Relaxed surfaces of Pt6AuZn5 (Immm)

Miller indices refer to the conventional cell with roughly a = 4.1 Å, b = 7.2 Å, c = 12.1 Å. A slab's termination, or an adsorbate's site, needn't be the most stable one. Unless it was free, the lattice is the bulk crystal's, which may come from another functional.

A (123) slab (5 Au, 30 Pt and 25 Zn atoms), relaxed in r2SCAN:
60
Lattice="7.288 0 0 1.2727 10.7396 0 0 0 23.3338" pbc="T T F"
Au 1.783 9.113 7.048
Zn 3.453 1.964 7.148
Zn 1.188 3.732 7.133
Zn 6.185 5.525 7.123
Pt 0.968 1.132 7.231
Pt 5.906 2.89 7.245
Zn 3.893 7.36 7.179
Zn 5.692 0.155 7.257
Pt 3.691 4.596 7.337
Pt 6.436 8.135 7.321
Pt 4.399 10.072 7.269
Pt 1.423 6.329 7.363
Pt 7.151 4.402 9.343
Pt 2.077 2.574 9.402
Pt 4.86 6.158 9.365
Zn 7.364 6.985 9.442
Zn 5.095 8.779 9.41
Zn 2.861 10.533 9.382
Pt 4.139 0.674 9.491
Au 6.754 1.609 9.488
Zn 4.593 3.381 9.489
Zn 2.371 5.18 9.49
Pt 2.6 7.828 9.53
Pt 7.647 9.58 9.545
Zn 2.674 1.214 11.607
Zn 0.453 3.008 11.627
Pt 0.928 5.734 11.627
Pt 6.002 7.561 11.57
Pt 3.723 9.33 11.573
Pt 2.984 3.829 11.707
Au 5.6 4.782 11.667
Zn 3.459 6.555 11.707
Zn 1.239 8.349 11.727
Zn 6.236 10.151 11.667
Pt 0.189 0.233 11.761
Pt 5.198 2.003 11.764
Pt 1.312 1.735 13.804
Zn 1.541 4.383 13.844
Zn 6.608 6.182 13.845
Au 4.446 7.954 13.846
Pt 7.061 8.89 13.843
Pt 4.826 10.723 13.789
Zn 6.105 0.785 13.924
Zn 3.836 2.578 13.892
Pt 1.835 6.989 13.932
Pt 6.34 3.405 13.969
Pt 4.049 5.162 13.991
Zn 2.324 9.77 13.952
Pt 4.764 1.428 16.012
Pt 2.489 3.234 15.971
Pt 7.509 4.967 15.997
Pt 5.295 6.673 16.088
Pt 2.944 8.431 16.103
Zn 5.508 9.408 16.077
Pt 8.074 10.231 16.064
Zn 7.308 2.203 16.155
Zn 5.015 4.038 16.211
Zn 2.724 5.831 16.201
Zn 7.747 7.6 16.186
Au 2.13 0.45 16.286

A (100) slab (6 Au, 36 Pt and 30 Zn atoms), relaxed in r2SCAN:
72
Lattice="7.1661 0 0 0 12.0292 0 0 0 24.3447" pbc="T T F"
Zn 3.583 2.132 7.009
Zn 0 6.015 6.994
Au 3.583 6.015 7.002
Zn 3.583 9.897 7.009
Zn 0 1.895 7.134
Zn 0 10.134 7.134
Pt 2.079 0 7.209
Pt 5.087 0 7.209
Pt 1.652 3.95 7.223
Pt 5.515 3.95 7.223
Pt 1.652 8.079 7.223
Pt 5.515 8.079 7.223
Au 0 0 9.035
Zn 3.583 4.112 9.077
Pt 1.621 6.015 9.11
Pt 5.545 6.015 9.11
Zn 3.583 7.917 9.077
Pt 1.911 2.033 9.165
Pt 5.255 2.033 9.165
Zn 0 3.917 9.186
Zn 0 8.112 9.186
Pt 1.911 9.996 9.165
Pt 5.255 9.996 9.165
Zn 3.583 0 9.254
Zn 0 1.913 11.15
Au 3.583 6.015 11.091
Zn 0 10.117 11.15
Pt 1.883 0 11.177
Pt 5.283 0 11.177
Zn 3.583 2.076 11.181
Pt 1.703 3.975 11.16
Pt 5.463 3.975 11.16
Zn 0 6.015 11.159
Pt 1.703 8.054 11.16
Pt 5.463 8.054 11.16
Zn 3.583 9.953 11.181
Zn 3.583 0 13.186
Pt 1.88 2.04 13.184
Pt 5.286 2.04 13.184
Zn 0 3.939 13.163
Zn 3.583 4.102 13.195
Pt 1.7 6.015 13.168
Pt 5.466 6.015 13.168
Zn 3.583 7.927 13.195
Zn 0 8.091 13.163
Pt 1.88 9.99 13.184
Pt 5.286 9.99 13.184
Au 0 0 13.254
Zn 0 6.015 15.091
Pt 1.962 0 15.235
Pt 5.204 0 15.235
Zn 3.583 2.098 15.159
Pt 1.672 3.981 15.18
Pt 5.494 3.981 15.18
Pt 1.672 8.048 15.18
Pt 5.494 8.048 15.18
Zn 3.583 9.932 15.159
Zn 0 1.902 15.267
Au 3.583 6.015 15.31
Zn 0 10.127 15.267
Pt 1.932 2.065 17.122
Pt 5.235 2.065 17.122
Pt 1.504 6.015 17.135
Pt 5.662 6.015 17.135
Pt 1.932 9.964 17.122
Pt 5.235 9.964 17.122
Zn 3.583 4.12 17.211
Zn 3.583 7.91 17.211
Au 0 0 17.342
Zn 0 3.882 17.335
Zn 0 8.147 17.335
Zn 3.583 0 17.351

A (001) slab (2 Au, 12 Pt and 10 Zn atoms), relaxed in r2SCAN with the first 8 atoms held:
24
Lattice="4.0499 0 0 0 7.1661 0 0 0 24.3388" pbc="T T F"
Zn 0 0 11.214
Pt 2.025 1.636 11.214
Au 0 3.583 11.214
Pt 2.025 5.53 11.214
Zn 2.025 3.583 13.125
Zn 2.025 0 13.301
Pt 0 1.691 13.258
Pt 0 5.475 13.258
Zn 0 0 7.158
Zn 0 3.583 7.166
Pt 2.025 1.877 7.329
Pt 2.025 5.289 7.329
Zn 2.025 0 9.148
Pt 0 1.714 9.163
Pt 0 5.452 9.163
Zn 2.025 3.583 9.327
Zn 0 3.583 15.087
Pt 2.025 1.867 15.179
Pt 2.025 5.3 15.179
Zn 0 0 15.343
Pt 0 1.967 17.08
Pt 0 5.199 17.08
Au 2.025 0 17.337
Zn 2.025 3.583 17.304

A (121) slab (4 Au, 24 Pt and 20 Zn atoms), relaxed in r2SCAN:
48
Lattice="7.288 0 0 -1.5143 9.1446 0 0 0 23.954" pbc="T T F"
Zn 3.381 0.59 7.264
Zn 6.116 5.278 7.338
Pt 0.414 7.541 7.41
Pt 4.738 2.821 7.484
Au 5.063 7.678 7.787
Zn 2.256 3.082 7.949
Pt 0.914 0.858 8.036
Pt 3.661 5.312 8.23
Pt -0.174 3.364 8.751
Zn 1.173 5.582 8.818
Zn 5.721 0.897 8.87
Pt 2.626 7.855 8.951
Pt 3.184 1.275 9.777
Zn 0.049 8.152 9.847
Zn 4.634 3.497 9.883
Pt 5.994 5.768 9.925
Pt 2.107 3.826 10.513
Au 0.555 1.504 10.7
Zn 3.456 6.046 10.692
Pt 4.847 8.238 10.746
Zn -0.438 3.879 11.548
Pt 0.945 6.266 11.463
Zn 2.303 8.517 11.488
Pt 5.239 1.594 11.594
Zn 2.689 1.875 12.406
Pt 4.299 4.159 12.36
Zn 5.721 6.381 12.466
Pt -0.209 8.632 12.491
Pt 3.177 6.66 13.208
Au 1.695 4.249 13.254
Zn 4.568 8.852 13.262
Pt 0.144 1.928 13.441
Pt 2.031 9.13 14.029
Zn 4.905 2.256 14.071
Zn 0.688 6.746 14.107
Pt 6.355 4.479 14.177
Pt 5.398 7.043 15.003
Zn 1.078 0.171 15.136
Zn 3.817 4.856 15.084
Pt 2.425 2.389 15.203
Pt 5.878 0.441 15.724
Pt 1.336 4.896 15.918
Zn -0.005 2.672 16.005
Au 2.961 7.22 16.167
Pt 4.8 2.932 16.47
Pt 0.322 7.357 16.544
Zn 3.422 0.475 16.616
Zn 6.157 5.163 16.69
